Relaxed structures: MnPd6In

In MnPd6In, one In atom in 4 was replaced by Tl or Pb. All runs used one cell of 32 atoms, in which the atoms and the lattice relaxed.

MnPd6In (P4/mmm), spin-polarized, relaxed in HSE06:
{"group": "P4/mmm", "cell": {"a": 3.952, "c": 7.972}, "sites": [["In", "1b", 0, 0, 0.5], ["Mn", "1a", 0, 0, 0], ["Pd", "1c", 0.5, 0.5, 0], ["Pd", "1d", 0.5, 0.5, 0.5], ["Pd", "4i", 0, 0.5, 0.2449]]}

Tl substituting for In in MnPd6In (P4/mmm), 1 in 4, spin-polarized, relaxed in r2SCAN:
{"group": "I4/mmm", "cell": {"a": 7.909, "c": 15.822}, "sites": [["In", "2b", 0, 0, 0.5], ["In", "4c", 0, 0.5, 0], ["Mn", "4d", 0, 0.5, 0.25], ["Mn", "4e", 0, 0, 0.25], ["Pd", "8f", 0.25, 0.25, 0.25], ["Pd", "8h", 0.2479, 0.2479, 0.5], ["Pd", "16n", 0, 0.2496, 0.3712], ["Pd", "16n", 0, 0.2518, 0.1293], ["Tl", "2a", 0, 0, 0]]}

Tl substituting for In in MnPd6In (P4/mmm), 1 in 4, spin-polarized, relaxed in PBEsol:
{"group": "I4/mmm", "cell": {"a": 7.84, "c": 15.615}, "sites": [["In", "2b", 0, 0, 0.5], ["In", "4c", 0, 0.5, 0], ["Mn", "4d", 0, 0.5, 0.25], ["Mn", "4e", 0, 0, 0.2501], ["Pd", "8f", 0.25, 0.25, 0.25], ["Pd", "8h", 0.2481, 0.2481, 0.5], ["Pd", "16n", 0, 0.2497, 0.3702], ["Pd", "16n", 0, 0.2515, 0.1302], ["Tl", "2a", 0, 0, 0]]}

Tl substituting for In in MnPd6In (P4/mmm), 1 in 4, spin-polarized, relaxed in r2SCAN+rVV10:
{"group": "I4/mmm", "cell": {"a": 7.873, "c": 15.74}, "sites": [["In", "2b", 0, 0, 0.5], ["In", "4c", 0, 0.5, 0], ["Mn", "4d", 0, 0.5, 0.25], ["Mn", "4e", 0, 0, 0.25], ["Pd", "8f", 0.25, 0.25, 0.25], ["Pd", "8h", 0.248, 0.248, 0.5], ["Pd", "16n", 0, 0.2496, 0.3712], ["Pd", "16n", 0, 0.2517, 0.1293], ["Tl", "2a", 0, 0, 0]]}

Tl substituting for In in MnPd6In (P4/mmm), 1 in 4, spin-polarized, relaxed in HSE06:
{"group": "I4/mmm", "cell": {"a": 7.913, "c": 15.979}, "sites": [["In", "2b", 0, 0, 0.5], ["In", "4c", 0, 0.5, 0], ["Mn", "4d", 0, 0.5, 0.25], ["Mn", "4e", 0, 0, 0.25], ["Pd", "8f", 0.25, 0.25, 0.25], ["Pd", "8h", 0.2481, 0.2481, 0.5], ["Pd", "16n", 0, 0.2501, 0.3718], ["Pd", "16n", 0, 0.252, 0.1286], ["Tl", "2a", 0, 0, 0]]}

Pb substituting for In in MnPd6In (P4/mmm), 1 in 4, spin-polarized, relaxed in r2SCAN:
{"group": "I4/mmm", "cell": {"a": 7.926, "c": 15.799}, "sites": [["In", "2b", 0, 0, 0.5], ["In", "4c", 0, 0.5, 0], ["Mn", "4d", 0, 0.5, 0.25], ["Mn", "4e", 0, 0, 0.2504], ["Pb", "2a", 0, 0, 0], ["Pd", "8f", 0.25, 0.25, 0.25], ["Pd", "8h", 0.2475, 0.2475, 0.5], ["Pd", "16n", 0, 0.2496, 0.3713], ["Pd", "16n", 0, 0.2521, 0.1294]]}

Pb substituting for In in MnPd6In (P4/mmm), 1 in 4, spin-polarized, relaxed in PBEsol:
{"group": "I4/mmm", "cell": {"a": 7.851, "c": 15.614}, "sites": [["In", "2b", 0, 0, 0.5], ["In", "4c", 0, 0.5, 0], ["Mn", "4d", 0, 0.5, 0.25], ["Mn", "4e", 0, 0, 0.2504], ["Pb", "2a", 0, 0, 0], ["Pd", "8f", 0.25, 0.25, 0.25], ["Pd", "8h", 0.2478, 0.2478, 0.5], ["Pd", "16n", 0, 0.2498, 0.3702], ["Pd", "16n", 0, 0.2518, 0.1302]]}

Pb substituting for In in MnPd6In (P4/mmm), 1 in 4, spin-polarized, relaxed in r2SCAN+rVV10:
{"group": "I4/mmm", "cell": {"a": 7.889, "c": 15.72}, "sites": [["In", "2b", 0, 0, 0.5], ["In", "4c", 0, 0.5, 0], ["Mn", "4d", 0, 0.5, 0.25], ["Mn", "4e", 0, 0, 0.2504], ["Pb", "2a", 0, 0, 0], ["Pd", "8f", 0.25, 0.25, 0.25], ["Pd", "8h", 0.2476, 0.2476, 0.5], ["Pd", "16n", 0, 0.2497, 0.3713], ["Pd", "16n", 0, 0.252, 0.1293]]}

Pb substituting for In in MnPd6In (P4/mmm), 1 in 4, spin-polarized, relaxed in HSE06:
{"group": "I4/mmm", "cell": {"a": 7.945, "c": 15.88}, "sites": [["In", "2b", 0, 0, 0.5], ["In", "4c", 0, 0.5, 0], ["Mn", "4d", 0, 0.5, 0.25], ["Mn", "4e", 0, 0, 0.2504], ["Pb", "2a", 0, 0, 0], ["Pd", "8f", 0.25, 0.25, 0.25], ["Pd", "8h", 0.2481, 0.2481, 0.5], ["Pd", "16n", 0, 0.2502, 0.3719], ["Pd", "16n", 0, 0.2522, 0.1286]]}
